Relaxed structures: Fm-3m Pt(100) on I-42m Ag2ZnSnS4(001)

4 cells of Pt(100) on 1 of Ag2ZnSnS4(001), with [01-1] along [100]; the film is strained by −2.1% and −2.1% in the plane and +3.1% along its normal. The learned potential PET-MAD placed the film on the substrate, for up to three pairs of terminations. DFT then relaxed up to 6 Å on each side of the interface, with the rest of the substrate held and the rest of the film rigid, and the same atoms of each slab alone.

The interface (Ag8Pt24S16Sn4Zn4), relaxed in r2SCAN+rVV10:
56
Lattice="5.4507 0 0 0 5.4507 0 0 0 48" pbc="T T F"
Ag 2.716 0.005 7.023
S 1.13 1.625 7.435
S 4.308 3.839 7.43
Zn 2.724 2.728 8.821
Sn 5.448 0.004 8.88
S 4.025 1.396 10.27
S 1.421 4.066 10.269
Ag 2.725 0 11.911
Ag 0 2.725 11.911
S 1.328 1.328 13.55
S 4.122 4.122 13.55
Zn 0 0 14.949
Sn 2.725 2.725 14.949
S 4.122 1.328 16.348
S 1.328 4.122 16.348
Ag 2.725 0 17.987
Ag 0 2.725 17.987
S 1.397 1.397 19.626
S 4.054 4.054 19.626
Sn 0 0 21.025
Zn 2.725 2.725 21.025
S 4.054 1.397 22.424
S 1.397 4.054 22.424
Ag 2.725 0 24.063
Ag 0 2.725 24.063
S 1.306 1.32 25.689
S 4.148 4.132 25.691
Zn 0.003 0 27.112
Sn 2.726 2.726 27.128
S 3.848 0.994 28.554
S 1.618 4.471 28.554
Ag 0.007 2.733 28.908
Pt 4.051 1.306 30.842
Pt 1.415 4.163 30.841
Pt 1.355 1.408 31.048
Pt 4.111 4.061 31.048
Pt 0.008 0.009 32.978
Pt 2.733 0.009 32.972
Pt 0.007 2.734 32.975
Pt 2.732 2.735 32.978
Pt 1.366 1.38 34.971
Pt 4.091 1.363 35.019
Pt 1.375 4.106 35.019
Pt 4.1 4.089 34.971
Pt 0.008 0.009 37.018
Pt 2.733 0.009 37.018
Pt 0.008 2.734 37.018
Pt 2.733 2.734 37.018
Pt 1.37 1.371 39.04
Pt 4.095 1.371 39.04
Pt 1.37 4.096 39.04
Pt 4.095 4.096 39.04
Pt 0.007 0.011 41.012
Pt 2.733 0.011 41.012
Pt 0.007 2.736 41.012
Pt 2.733 2.736 41.012

The strained slab of Fm-3m Pt(100) alone (Pt24), relaxed in r2SCAN+rVV10:
24
Lattice="5.4507 0 0 0 5.4507 0 0 0 23.04" pbc="T T F"
Pt 1.371 1.371 6.512
Pt 4.096 1.371 6.512
Pt 1.37 4.096 6.512
Pt 4.096 4.097 6.512
Pt 0.008 0.007 8.488
Pt 2.734 0.007 8.488
Pt 0.008 2.733 8.488
Pt 2.734 2.733 8.488
Pt 1.372 1.368 10.497
Pt 4.097 1.368 10.497
Pt 1.372 4.093 10.497
Pt 4.097 4.093 10.497
Pt 0.011 0.003 12.526
Pt 2.736 0.003 12.526
Pt 0.011 2.728 12.526
Pt 2.736 2.728 12.526
Pt 1.373 1.365 14.548
Pt 4.098 1.365 14.548
Pt 1.373 4.09 14.548
Pt 4.098 4.09 14.548
Pt 0.01 0.005 16.52
Pt 2.735 0.005 16.52
Pt 0.01 2.73 16.52
Pt 2.735 2.73 16.52
